Relaxed structures: Fm-3m BaTe(100) on Fm-3m CaO(100)

1 cell of BaTe(100) on 2 of CaO(100), with [01-1] along [001]; the film is strained by −3.5% and −3.5% in the plane and +0.8% along its normal. The learned potential PET-MAD placed the film on the substrate, for up to three pairs of terminations. DFT then relaxed up to 6 Å on each side of the interface, with the rest of the substrate held and the rest of the film rigid, and the same atoms of each slab alone.

The strained slab of Fm-3m BaTe(100) alone (6 Ba and 6 Te atoms), relaxed in r2SCAN+rVV10:
12
Lattice="3.3892 3.3892 0 -3.3892 3.3892 0 0 0 30.72" pbc="T T F"
Te -1.675 1.719 6.529
Ba 1.712 1.717 6.615
Ba -1.685 1.718 10.042
Te 1.704 1.719 10.068
Te -1.688 1.708 13.591
Ba 1.701 1.708 13.591
Ba -1.688 1.708 17.13
Te 1.701 1.708 17.13
Te -1.683 1.714 20.653
Ba 1.703 1.711 20.675
Ba -1.685 1.713 24.103
Te 1.706 1.715 24.191
